Relaxed structures from a DFT study of Pt on Si's site in Si3N4 (P63/m)

They can include metastable forms and reference structures, such as a clean host or a free molecule. Learned potentials proposed many of the starting structures, and made any amorphous part.

A periodic cell (N96PtSi71, charge +1, net moment 1 μB), relaxed in HSE06:
168
Lattice="0 -13.1593 0 11.3963 -6.5797 0 -3.7988 6.5797 11.6104" pbc="T T T"
N 8.623 -15.314 0.727
Si 5.377 -14.713 0.726
Si 10.022 -14.286 0.727
N 5.13 -13.001 0.727
N 1.348 -11.192 0.729
N 8.968 -11.071 0.727
Si -0.222 -10.46 0.731
Pt 7.154 -10.228 0.727
N 5.028 -8.928 0.725
N 0.013 -8.749 0.727
N 7.682 -8.464 0.725
Si 1.608 -8.091 0.724
Si 9.354 -7.973 0.729
Si 6.185 -7.583 0.725
N 1.399 -6.374 0.722
N 9.088 -6.288 0.73
N 5.17 -4.588 0.723
Si 3.569 -3.916 0.722
N 1.023 -2.179 0.727
N 3.786 -2.21 0.726
Si 2.422 -1.157 0.727
N 10.377 -17.522 2.193
Si 7.817 -15.809 2.18
N 6.22 -15.133 2.183
N 2.38 -13.369 2.18
N 9.972 -13.335 2.174
Si 5.09 -12.098 2.2
Si 2.173 -11.651 2.179
Si 9.781 -11.608 2.187
N 3.772 -10.991 2.17
Si 4.038 -9.303 2.198
N 2.488 -8.529 2.155
N 10.063 -8.508 2.188
N 6.124 -6.744 2.199
Si 1.365 -5.429 2.172
Si 8.989 -5.382 2.197
Si 6.001 -5.006 2.186
N -0.012 -4.383 2.174
N 2.771 -4.419 2.172
N 7.599 -4.367 2.178
Si 0.232 -2.678 2.184
N 6.557 -11.217 2.314
N 8.624 -15.319 3.632
Si 5.378 -14.714 3.644
Si 10.025 -14.293 3.626
N 1.366 -11.185 3.633
Si -0.209 -10.462 3.64
N 0.019 -8.752 3.616
N 4.837 -8.786 3.632
N 7.586 -8.799 3.58
Si 1.617 -8.092 3.618
Si 9.185 -8.099 3.628
Si 6.215 -7.738 3.635
N 1.409 -6.376 3.618
N 8.989 -6.374 3.623
N 5.17 -4.587 3.635
Si 3.572 -3.916 3.624
N 1.029 -2.184 3.634
N 3.786 -2.209 3.628
Si 2.421 -1.157 3.634
N 5.134 -13.001 3.667
N 8.988 -11.167 3.655
Si 7.391 -10.533 3.675
Si 5.163 -12.025 5.099
Si 2.204 -11.644 5.081
N 3.796 -10.974 5.083
N 6.575 -11.014 5.112
Si 4.016 -9.264 5.089
N 2.44 -8.549 5.07
N -1.403 -6.78 5.084
N 6.192 -6.787 5.075
Si 1.378 -5.435 5.073
Si 8.977 -5.427 5.081
Si -1.579 -5.059 5.097
Si 6.011 -5.057 5.076
N 0.007 -4.387 5.084
N 2.779 -4.421 5.072
N 7.601 -4.386 5.074
Si 0.213 -2.675 5.079
Si 7.816 -2.671 5.081
N -1.376 -1.97 5.076
N 6.225 -1.98 5.091
N 2.384 -0.208 5.083
N -1.021 2.179 5.079
N 8.616 -15.33 6.533
N 1.372 -11.193 6.53
N 8.973 -11.188 6.542
Si -0.213 -10.491 6.532
Si 7.387 -10.494 6.55
N 0.001 -8.778 6.528
N 4.825 -8.757 6.532
N 7.6 -8.779 6.525
Si 1.592 -8.108 6.521
Si 9.191 -8.103 6.533
Si -1.377 -7.733 6.532
Si 6.223 -7.734 6.532
N 1.399 -6.388 6.516
N 9.005 -6.381 6.528
N 5.176 -4.612 6.523
Si 3.588 -3.919 6.513
N 1.019 -2.178 6.53
N 3.796 -2.203 6.542
Si 5.388 -1.529 6.541
Si 2.419 -1.157 6.531
N 5.199 -12.966 6.551
Si 5.176 -12.008 7.992
N 3.801 -10.966 7.987
N 6.576 -10.982 7.997
Si 4.018 -9.252 7.984
N 2.43 -8.559 7.972
N -1.414 -6.787 7.984
N 6.198 -6.781 7.978
Si 1.364 -5.447 7.966
Si -1.594 -5.065 7.99
Si 6.021 -5.058 7.967
N -0.002 -4.394 7.986
N 2.777 -4.436 7.952
N 7.605 -4.386 7.975
Si 0.215 -2.685 7.973
Si 7.811 -2.673 7.982
N -1.361 -1.967 7.985
N 6.22 -1.973 7.995
N 2.389 -0.208 7.985
Si -2.419 1.148 7.978
Si 2.209 1.523 7.978
N -1.019 2.162 7.977
Si 7.39 -10.463 9.434
N -0.012 -8.788 9.435
N 7.617 -8.752 9.446
N 4.827 -8.74 9.433
Si 1.58 -8.134 9.418
Si -1.377 -7.736 9.43
Si 6.227 -7.714 9.438
N 1.336 -6.422 9.398
N -2.432 -4.605 9.437
N 5.19 -4.588 9.409
Si 3.592 -3.953 9.388
N 1.037 -2.206 9.429
Si -2.182 -1.511 9.44
Si 5.386 -1.52 9.442
Si 2.415 -1.158 9.426
N -2.389 0.205 9.434
N 5.189 0.205 9.449
N 1.37 1.993 9.421
Si -0.227 2.664 9.428
N -2.77 4.395 9.429
N 3.786 -2.219 9.484
N 2.759 -4.637 10.75
Si 5.19 -11.962 10.874
N 3.8 -10.946 10.885
N 6.578 -10.942 10.88
Si 4.018 -9.229 10.885
N 2.421 -8.553 10.88
N -1.418 -6.789 10.886
N 6.174 -6.755 10.889
Si 1.291 -5.518 10.865
Si -1.625 -5.071 10.89
Si 5.982 -5.029 10.877
N -0.026 -4.412 10.897
N 7.585 -4.384 10.886
Si 0.239 -2.723 10.864
Si 7.83 -2.678 10.879
N -1.311 -1.949 10.902
N 6.264 -1.929 10.88
N 2.324 -0.164 10.861
Si -2.434 1.151 10.882
Si 2.201 1.574 10.87
N -1.027 2.161 10.881

A periodic cell (N96PtSi71), relaxed in HSE06:
168
Lattice="0 -13.1593 0 11.3963 -6.5797 0 -3.7988 6.5797 11.6104" pbc="T T T"
N 4.834 -8.464 0.612
N 8.62 -15.311 0.728
Si 5.391 -14.736 0.713
Si 10.036 -14.312 0.73
N 5.278 -13.004 0.699
N 1.316 -11.251 0.713
N 8.899 -11.209 0.749
Si -0.234 -10.482 0.72
Si 7.343 -10.43 0.711
N 0.008 -8.778 0.724
N 7.617 -8.743 0.734
Si 1.63 -8.152 0.741
Si 9.215 -8.091 0.726
Si 6.287 -7.628 0.706
N 1.419 -6.414 0.732
N 9.027 -6.369 0.723
N 5.18 -4.605 0.718
Si 3.58 -3.937 0.724
N 1.013 -2.241 0.705
N 3.792 -2.218 0.724
Si 2.393 -1.21 0.708
N 10.366 -17.555 2.177
Si 7.827 -15.816 2.179
N 6.219 -15.158 2.179
N 2.241 -13.492 2.175
N 9.994 -13.366 2.181
Si 5.17 -12.165 2.177
Si 2.027 -11.795 2.175
Si 9.78 -11.65 2.18
N 3.667 -11.351 2.177
N 6.349 -10.824 2.178
Pt 4.27 -9.589 2.177
N 2.417 -8.708 2.178
N 10.046 -8.549 2.176
N 6.306 -6.716 2.176
Si 1.372 -5.464 2.177
Si 8.973 -5.423 2.177
Si 6.027 -5.022 2.177
N -0.018 -4.418 2.178
N 2.773 -4.432 2.177
N 7.616 -4.36 2.178
Si 0.217 -2.707 2.175
N 8.62 -15.311 3.632
Si 5.392 -14.736 3.644
Si 10.036 -14.312 3.632
N 1.316 -11.251 3.637
N 8.9 -11.21 3.612
Si -0.234 -10.482 3.635
Si 7.343 -10.43 3.645
N 0.008 -8.778 3.635
N 7.617 -8.743 3.618
Si 1.63 -8.152 3.613
Si 9.215 -8.091 3.626
Si 6.287 -7.628 3.646
N 1.418 -6.414 3.624
N 9.027 -6.369 3.631
N 5.179 -4.605 3.636
Si 3.579 -3.937 3.629
N 1.014 -2.241 3.645
N 3.792 -2.219 3.63
Si 2.393 -1.21 3.641
N 5.279 -13.004 3.657
N 4.834 -8.463 3.742
N 3.816 -10.933 5.032
Si 5.178 -12.001 5.083
Si 2.217 -11.634 5.064
N 6.56 -10.955 5.086
Si 4.026 -9.184 5.08
N 2.408 -8.58 5.098
N -1.414 -6.786 5.082
N 6.297 -6.723 5.125
Si 1.367 -5.456 5.071
Si 8.974 -5.424 5.086
Si -1.624 -5.07 5.074
Si 6.024 -5.025 5.098
N -0.025 -4.417 5.074
N 2.769 -4.427 5.081
N 7.614 -4.364 5.08
Si 0.202 -2.707 5.09
Si 7.825 -2.66 5.084
N -1.371 -1.98 5.081
N 6.224 -1.999 5.095
N 2.407 -0.208 5.063
N -1.035 2.189 5.089
N 8.615 -15.318 6.538
N 5.209 -12.953 6.528
N 1.377 -11.189 6.517
N 8.956 -11.194 6.531
Si -0.212 -10.488 6.531
Si 7.38 -10.473 6.539
N -0.008 -8.774 6.541
N 7.601 -8.766 6.532
Si 1.582 -8.108 6.534
Si 9.192 -8.096 6.53
Si -1.377 -7.728 6.537
Si 6.235 -7.708 6.541
N 1.398 -6.383 6.535
N 9.02 -6.374 6.534
N 5.168 -4.599 6.543
Si 3.578 -3.911 6.528
N 1.019 -2.181 6.524
N 3.794 -2.195 6.526
Si 5.386 -1.524 6.534
Si 2.418 -1.151 6.521
N 4.82 -8.715 6.55
Si 5.179 -12.002 7.981
N 3.804 -10.956 7.971
N 6.579 -10.981 7.984
Si 4.012 -9.237 7.985
N 2.42 -8.549 7.986
N -1.408 -6.779 7.988
N 6.201 -6.771 7.998
Si 1.373 -5.428 7.981
Si -1.594 -5.056 7.985
Si 6.005 -5.053 7.993
N -0.002 -4.382 7.99
N 2.772 -4.406 7.981
N 7.598 -4.383 7.986
Si 0.213 -2.664 7.981
Si 7.81 -2.67 7.981
N -1.376 -1.975 7.978
N 6.225 -1.968 7.983
N 2.4 -0.194 7.961
Si -2.42 1.15 7.986
Si 2.211 1.529 7.97
N -1.018 2.169 7.983
Si 7.385 -10.486 9.436
N -0.006 -8.775 9.44
N 7.591 -8.773 9.429
N 4.816 -8.735 9.434
Si 1.586 -8.105 9.433
Si -1.381 -7.732 9.437
Si 6.221 -7.726 9.439
N 1.405 -6.374 9.437
N -2.424 -4.613 9.441
N 5.155 -4.611 9.443
Si 3.578 -3.895 9.426
N 3.801 -2.187 9.426
N 1.022 -2.139 9.414
Si -2.215 -1.528 9.43
Si 5.392 -1.516 9.433
Si 2.435 -1.13 9.421
N -2.395 0.195 9.432
N 5.22 0.208 9.429
N 1.374 1.981 9.421
Si -0.218 2.668 9.434
N -2.78 4.398 9.435
N 2.498 -0.144 10.837
Si 5.175 -12.003 10.879
N 6.563 -10.971 10.877
N 3.815 -10.944 10.885
Si 4.026 -9.239 10.885
N 2.425 -8.578 10.873
N -1.393 -6.788 10.895
N 6.184 -6.785 10.894
Si 1.378 -5.422 10.882
Si -1.582 -5.055 10.895
Si 5.973 -5.07 10.899
N 0.016 -4.354 10.931
N 2.759 -4.376 10.88
N 7.573 -4.417 10.894
Si 7.799 -2.707 10.872
Si 0.228 -2.605 10.885
N -1.391 -2.002 10.867
N 6.227 -1.978 10.881
Si -2.43 1.123 10.894
Si 2.227 1.555 10.867
N -1.028 2.153 10.882

A periodic cell (N96PtSi71, charge -1, net moment 1 μB), relaxed in HSE06:
168
Lattice="0 -13.1593 0 11.3963 -6.5797 0 -3.7988 6.5797 11.6104" pbc="T T T"
N 4.819 -8.35 0.48
N 8.613 -15.3 0.738
Si 5.385 -14.713 0.728
Si 10.032 -14.308 0.731
N 5.249 -12.985 0.727
N 1.344 -11.232 0.746
N 8.915 -11.201 0.742
Si -0.216 -10.482 0.731
Si 7.348 -10.436 0.716
N -0.001 -8.773 0.711
N 7.615 -8.742 0.724
Si 1.617 -8.133 0.718
Si 9.208 -8.09 0.726
Si 6.286 -7.616 0.678
N 1.403 -6.397 0.714
N 9.027 -6.367 0.727
N 5.183 -4.613 0.712
Si 3.586 -3.934 0.72
N 1.017 -2.236 0.7
N 3.791 -2.215 0.723
Si 2.395 -1.196 0.711
Pt 4.252 -9.529 2.002
N 2.415 -8.645 2.138
N 10.361 -17.542 2.18
Si 7.821 -15.823 2.184
N 6.217 -15.167 2.181
N 2.249 -13.48 2.168
N 9.993 -13.362 2.183
Si 5.144 -12.132 2.224
Si 2.096 -11.761 2.222
Si 9.78 -11.645 2.181
N 6.385 -10.843 2.157
N 10.05 -8.546 2.17
N 6.275 -6.741 2.183
Si 1.373 -5.463 2.171
Si 8.978 -5.42 2.179
Si 6.021 -5.044 2.177
N -0.016 -4.414 2.174
N 2.776 -4.432 2.171
N 7.61 -4.37 2.18
Si 0.219 -2.704 2.167
N 3.682 -11.354 2.453
N 8.619 -15.315 3.636
Si 10.037 -14.312 3.632
N 8.902 -11.204 3.612
Si -0.238 -10.476 3.641
Si 7.328 -10.428 3.637
N 0.012 -8.772 3.633
N 7.629 -8.744 3.612
Si 1.646 -8.154 3.597
Si 9.213 -8.091 3.619
Si 6.248 -7.687 3.648
N 1.419 -6.41 3.621
N 9.038 -6.368 3.628
N 5.175 -4.611 3.633
Si 3.581 -3.934 3.625
N 1.02 -2.241 3.633
N 3.799 -2.218 3.63
Si 2.4 -1.203 3.628
Si 5.404 -14.737 3.653
N 5.346 -13.022 3.68
N 1.292 -11.248 3.658
N 4.914 -8.664 3.816
Si 5.186 -12.018 5.096
Si 2.218 -11.643 5.065
N 3.812 -10.974 5.13
N 6.572 -10.975 5.092
Si 4.035 -9.244 5.102
N 2.421 -8.584 5.091
N -1.416 -6.784 5.083
N 6.271 -6.738 5.114
Si 1.366 -5.457 5.069
Si 8.974 -5.425 5.081
Si -1.628 -5.066 5.072
Si 6.02 -5.041 5.091
N -0.025 -4.416 5.07
N 2.769 -4.427 5.078
N 7.609 -4.375 5.079
Si 0.203 -2.705 5.074
Si 7.826 -2.671 5.088
N -1.368 -1.977 5.073
N 6.223 -2.025 5.107
N 2.402 -0.219 5.057
N -1.049 2.203 5.095
N 8.617 -15.318 6.54
N 5.223 -12.968 6.546
N 1.369 -11.196 6.521
N 8.961 -11.189 6.536
Si -0.212 -10.486 6.531
Si 7.378 -10.475 6.537
N -0.004 -8.771 6.541
N 7.593 -8.766 6.525
Si 1.592 -8.11 6.527
Si 9.183 -8.099 6.517
Si -1.375 -7.726 6.537
Si 6.214 -7.719 6.535
N 1.4 -6.383 6.536
N 9.019 -6.374 6.528
N 5.167 -4.606 6.538
Si 3.578 -3.915 6.526
N 1.02 -2.184 6.507
N 3.794 -2.201 6.527
Si 5.388 -1.534 6.542
Si 2.419 -1.155 6.512
N 4.81 -8.729 6.582
N 2.406 -0.194 7.948
Si 5.183 -12.004 7.988
N 3.804 -10.96 8.005
N 6.583 -10.984 7.989
Si 4.006 -9.24 8.006
N 2.414 -8.547 7.994
N -1.409 -6.776 7.988
N 6.199 -6.771 7.993
Si 1.372 -5.428 7.985
Si -1.593 -5.051 7.99
Si 6.005 -5.055 7.988
N -0.002 -4.379 7.99
N 2.774 -4.41 7.98
N 7.598 -4.382 7.979
Si 0.209 -2.66 7.958
Si 7.811 -2.67 7.983
N -1.383 -1.975 7.962
N 6.224 -1.978 7.992
Si -2.421 1.153 7.977
Si 2.212 1.528 7.968
N -1.021 2.175 7.983
Si 7.388 -10.486 9.441
N -0.009 -8.769 9.442
N 7.582 -8.771 9.417
N 4.809 -8.723 9.449
Si 1.581 -8.094 9.44
Si -1.382 -7.723 9.44
Si 6.216 -7.722 9.436
N 1.397 -6.364 9.449
N 5.158 -4.61 9.438
Si 3.578 -3.896 9.426
N 3.802 -2.188 9.421
N 1.02 -2.128 9.372
Si -2.225 -1.525 9.411
Si 5.391 -1.514 9.437
Si 2.439 -1.123 9.411
N -2.399 0.201 9.421
N 5.235 0.21 9.436
N 1.374 1.986 9.419
Si -0.216 2.674 9.432
N -2.78 4.406 9.434
N -2.417 -4.607 9.451
Si 0.222 -2.569 10.849
N -1.413 -1.999 10.841
N 2.567 -0.116 10.807
Si 5.177 -11.997 10.884
N 6.578 -10.977 10.887
N 3.825 -10.923 10.895
Si 4.02 -9.221 10.898
N 2.419 -8.56 10.884
N -1.396 -6.777 10.895
N 6.184 -6.779 10.892
Si 1.376 -5.412 10.905
Si 5.978 -5.064 10.895
Si -1.577 -5.039 10.918
N 2.768 -4.381 10.88
N 7.575 -4.407 10.879
N 0.021 -4.333 10.947
Si 7.8 -2.699 10.87
N 6.228 -1.975 10.882
Si -2.431 1.134 10.881
Si 2.241 1.565 10.86
N -1.027 2.159 10.877

A periodic cell (N96PtSi71, charge +1, net moment 1 μB), relaxed in DD-r2SCAN (24.8% exact exchange):
168
Lattice="0 -13.1054 0 11.3496 -6.5527 0 -3.7832 6.5527 11.5686" pbc="T T T"
N 8.584 -15.254 0.725
Si 5.353 -14.651 0.724
Si 9.977 -14.231 0.724
N 5.11 -12.946 0.725
N 1.343 -11.149 0.727
N 8.932 -11.033 0.724
Si -0.22 -10.419 0.729
Pt 7.126 -10.19 0.725
N 5.002 -8.892 0.723
N 0.012 -8.714 0.724
N 7.648 -8.429 0.723
Si 1.599 -8.056 0.721
Si 9.312 -7.939 0.726
Si 6.154 -7.556 0.723
N 1.392 -6.347 0.719
N 9.049 -6.262 0.728
N 5.15 -4.571 0.721
Si 3.556 -3.902 0.719
N 1.016 -2.174 0.725
N 3.769 -2.202 0.723
Si 2.408 -1.157 0.725
N 2.474 -8.495 2.148
N 10.335 -17.45 2.185
Si 7.78 -15.745 2.172
N 6.191 -15.07 2.176
N 2.369 -13.318 2.172
N 9.93 -13.284 2.167
Si 5.069 -12.048 2.193
Si 2.164 -11.607 2.172
Si 9.74 -11.565 2.18
N 3.756 -10.948 2.163
Si 4.017 -9.266 2.19
N 10.017 -8.475 2.18
N 6.098 -6.721 2.191
Si 1.36 -5.406 2.164
Si 8.953 -5.36 2.189
Si 5.976 -4.99 2.179
N -0.014 -4.367 2.167
N 2.761 -4.4 2.164
N 7.566 -4.35 2.17
Si 0.227 -2.668 2.176
N 6.53 -11.168 2.31
N 8.585 -15.259 3.619
Si 5.354 -14.652 3.632
Si 9.981 -14.239 3.614
N 1.362 -11.142 3.62
N 8.953 -11.124 3.643
Si -0.207 -10.422 3.627
N 4.814 -8.753 3.619
N 7.553 -8.764 3.567
N 0.017 -8.718 3.604
Si 1.607 -8.058 3.605
Si 9.145 -8.064 3.614
Si 6.185 -7.709 3.622
N 1.402 -6.349 3.605
N 8.951 -6.346 3.61
N 5.149 -4.571 3.622
Si 3.559 -3.902 3.611
N 1.02 -2.179 3.621
N 3.769 -2.202 3.615
Si 2.408 -1.156 3.622
N 5.112 -12.947 3.655
Si 7.363 -10.49 3.666
Si 5.142 -11.976 5.082
Si 2.194 -11.601 5.063
N 6.549 -10.969 5.096
N 3.779 -10.93 5.065
Si 3.995 -9.227 5.071
N 2.426 -8.515 5.052
N -1.398 -6.756 5.066
N 6.165 -6.764 5.057
Si 1.373 -5.412 5.055
Si 8.941 -5.404 5.063
Si -1.572 -5.042 5.08
Si 5.986 -5.04 5.057
N 0.006 -4.371 5.067
N 2.769 -4.403 5.053
N 7.569 -4.37 5.056
Si 0.207 -2.665 5.061
Si 7.779 -2.661 5.064
N -1.374 -1.963 5.058
N 6.196 -1.972 5.073
N 2.373 -0.211 5.065
N -1.016 2.17 5.061
N 8.577 -15.27 6.51
N 5.176 -12.912 6.528
N 1.367 -11.15 6.506
N 8.938 -11.145 6.519
Si 7.358 -10.453 6.528
Si -0.211 -10.45 6.509
N -0.001 -8.743 6.505
N 4.802 -8.724 6.509
N 7.568 -8.744 6.502
Si 1.583 -8.074 6.498
Si 9.151 -8.068 6.509
Si -1.375 -7.706 6.509
Si 6.194 -7.707 6.509
N 1.392 -6.361 6.492
N 8.967 -6.354 6.504
N 5.156 -4.596 6.499
Si 3.575 -3.905 6.489
N 1.012 -2.172 6.507
N 3.779 -2.195 6.519
Si 5.363 -1.521 6.518
Si 2.406 -1.156 6.508
N 2.416 -8.524 7.944
N 6.172 -6.757 7.949
Si 1.359 -5.424 7.937
Si 5.996 -5.042 7.938
N 2.766 -4.418 7.922
N 7.573 -4.37 7.947
Si 0.21 -2.675 7.945
Si -2.408 1.144 7.949
Si 2.2 1.513 7.95
N -1.014 2.154 7.948
Si 5.155 -11.959 7.964
N 3.784 -10.923 7.959
N 6.549 -10.937 7.97
Si 3.997 -9.215 7.956
N -1.41 -6.763 7.956
Si -1.588 -5.049 7.962
N -0.004 -4.378 7.958
Si 7.775 -2.663 7.953
N -1.359 -1.96 7.957
N 6.191 -1.966 7.967
N 2.378 -0.211 7.957
Si 7.361 -10.422 9.401
N -0.013 -8.754 9.401
N 4.803 -8.707 9.399
N 7.584 -8.718 9.412
Si 1.571 -8.099 9.384
Si -1.375 -7.708 9.397
Si 6.199 -7.686 9.404
N 1.33 -6.394 9.364
N -2.421 -4.588 9.404
N 5.17 -4.573 9.375
Si 3.58 -3.938 9.351
N 1.029 -2.2 9.396
Si -2.176 -1.504 9.406
Si 5.361 -1.513 9.409
Si 2.401 -1.156 9.392
N -2.381 0.205 9.4
N 5.166 0.206 9.416
N 1.365 1.983 9.387
Si -0.225 2.652 9.394
N -2.762 4.374 9.396
N 3.769 -2.212 9.451
N 2.747 -4.615 10.708
Si 5.169 -11.912 10.836
N 3.782 -10.903 10.846
N 6.551 -10.897 10.841
Si 3.997 -9.192 10.846
N 2.408 -8.517 10.841
N -1.414 -6.766 10.847
N 6.147 -6.732 10.85
Si 1.287 -5.496 10.825
Si 5.957 -5.013 10.837
N 7.553 -4.367 10.847
Si 0.233 -2.713 10.825
Si 7.794 -2.668 10.841
N 6.234 -1.922 10.842
N 2.313 -0.167 10.823
Si -2.423 1.147 10.843
Si 2.192 1.563 10.831
N -1.022 2.152 10.842
Si -1.619 -5.055 10.852
N -0.027 -4.395 10.858
N -1.31 -1.942 10.863

A periodic cell (N96PtSi71, charge -1, net moment 1 μB), relaxed in DD-r2SCAN (24.8% exact exchange):
168
Lattice="0 -13.1054 0 11.3496 -6.5527 0 -3.7832 6.5527 11.5686" pbc="T T T"
N 4.799 -8.316 0.471
N 8.577 -15.237 0.736
Si 5.363 -14.649 0.724
Si 9.99 -14.25 0.728
N 5.23 -12.929 0.724
N 1.343 -11.183 0.743
N 8.882 -11.154 0.739
Si -0.21 -10.438 0.729
Si 7.322 -10.392 0.713
N 0 -8.735 0.708
N 7.584 -8.705 0.72
Si 1.61 -8.095 0.714
Si 9.17 -8.053 0.723
Si 6.259 -7.584 0.673
N 1.398 -6.366 0.711
N 8.992 -6.336 0.724
N 5.166 -4.593 0.709
Si 3.576 -3.918 0.717
N 1.012 -2.227 0.697
N 3.777 -2.205 0.72
Si 2.384 -1.192 0.708
Pt 4.231 -9.486 1.993
N 6.362 -10.797 2.149
N 2.404 -8.602 2.13
N 10.323 -17.467 2.171
Si 7.788 -15.756 2.176
N 6.19 -15.103 2.173
N 2.24 -13.427 2.16
N 9.953 -13.309 2.175
Si 5.128 -12.08 2.217
Si 2.09 -11.715 2.213
Si 9.742 -11.599 2.173
N 10.007 -8.508 2.161
N 6.249 -6.715 2.175
Si 1.37 -5.437 2.163
Si 8.945 -5.394 2.17
Si 5.999 -5.025 2.169
N -0.015 -4.395 2.165
N 2.768 -4.411 2.163
N 7.581 -4.351 2.172
Si 0.216 -2.691 2.158
N 3.669 -11.312 2.44
N 8.583 -15.252 3.622
Si 5.383 -14.674 3.64
Si 9.996 -14.254 3.619
N 1.292 -11.201 3.644
N 8.869 -11.158 3.599
Si -0.232 -10.432 3.628
Si 7.302 -10.385 3.623
N 0.013 -8.734 3.619
N 7.599 -8.707 3.599
Si 1.64 -8.115 3.585
Si 9.175 -8.053 3.605
Si 6.222 -7.656 3.635
N 1.414 -6.379 3.608
N 9.002 -6.337 3.615
N 5.158 -4.591 3.619
Si 3.571 -3.917 3.611
N 1.014 -2.232 3.619
N 3.784 -2.207 3.616
Si 2.389 -1.2 3.615
N 5.326 -12.965 3.667
N 4.893 -8.628 3.806
Si 2.212 -11.596 5.047
N 2.393 -0.219 5.038
Si 5.169 -11.965 5.078
N 3.798 -10.928 5.11
N 6.549 -10.927 5.073
Si 4.016 -9.204 5.085
N 2.409 -8.546 5.073
N -1.409 -6.757 5.064
N 6.247 -6.711 5.096
Si 1.364 -5.43 5.05
Si 8.941 -5.399 5.062
Si -1.619 -5.047 5.053
Si 5.998 -5.021 5.072
N -0.023 -4.396 5.052
N 2.761 -4.406 5.059
N 7.58 -4.355 5.06
Si 0.201 -2.692 5.055
Si 7.793 -2.658 5.07
N -1.363 -1.967 5.054
N 6.196 -2.014 5.089
N -1.04 2.196 5.076
N 8.582 -15.256 6.516
N 5.204 -12.91 6.522
N 1.367 -11.15 6.497
N 8.927 -11.143 6.512
Si -0.207 -10.442 6.507
Si 7.352 -10.431 6.513
N -0.003 -8.734 6.518
N 7.563 -8.728 6.501
Si 1.585 -8.072 6.503
Si 9.145 -8.061 6.492
Si -1.37 -7.695 6.513
Si 6.188 -7.688 6.511
N 1.395 -6.353 6.512
N 8.983 -6.344 6.504
N 5.149 -4.586 6.514
Si 3.568 -3.898 6.502
N 1.015 -2.175 6.482
N 3.78 -2.191 6.503
Si 5.366 -1.524 6.518
Si 2.409 -1.151 6.487
N 4.79 -8.693 6.559
N 7.568 -4.362 7.95
Si 0.207 -2.647 7.927
N -1.379 -1.964 7.932
N 2.398 -0.193 7.918
Si -2.408 1.152 7.947
Si 2.206 1.521 7.939
Si 5.165 -11.951 7.959
N 3.79 -10.913 7.975
N 6.56 -10.936 7.96
Si 3.988 -9.2 7.977
N 2.404 -8.509 7.965
N -1.402 -6.749 7.959
N 6.175 -6.744 7.964
Si 1.369 -5.402 7.956
Si -1.585 -5.031 7.961
Si 5.982 -5.035 7.959
N 0 -4.359 7.96
N 2.766 -4.389 7.951
Si 7.777 -2.656 7.954
N 6.198 -1.967 7.963
N -1.014 2.17 7.954
N 1.016 -2.118 9.335
Si 7.363 -10.441 9.407
N -0.008 -8.731 9.407
N 4.788 -8.687 9.415
N 7.552 -8.733 9.383
Si 1.575 -8.057 9.406
Si -1.377 -7.692 9.406
Si 6.19 -7.69 9.402
N 1.393 -6.334 9.415
N -2.403 -4.587 9.416
N 5.14 -4.591 9.404
Si 3.568 -3.878 9.392
N 3.788 -2.177 9.386
Si -2.217 -1.514 9.376
Si 5.37 -1.503 9.402
Si 2.429 -1.118 9.376
N -2.389 0.204 9.386
N 5.215 0.213 9.402
N 1.372 1.978 9.385
Si -0.211 2.664 9.398
N -2.769 4.388 9.4
Si 5.16 -11.944 10.845
N 6.555 -10.929 10.847
N 2.408 -8.522 10.845
N 2.76 -4.36 10.84
N 7.546 -4.387 10.839
Si 7.766 -2.686 10.83
Si 0.219 -2.555 10.804
N -1.408 -1.988 10.8
N 6.201 -1.964 10.843
N 2.558 -0.116 10.767
Si -2.418 1.133 10.841
Si 2.235 1.557 10.82
N -1.019 2.153 10.838
N 3.811 -10.877 10.855
Si 4.003 -9.181 10.858
N -1.389 -6.75 10.856
N 6.16 -6.753 10.853
Si 1.374 -5.386 10.865
Si -1.568 -5.019 10.878
Si 5.955 -5.044 10.855
N 0.023 -4.313 10.908
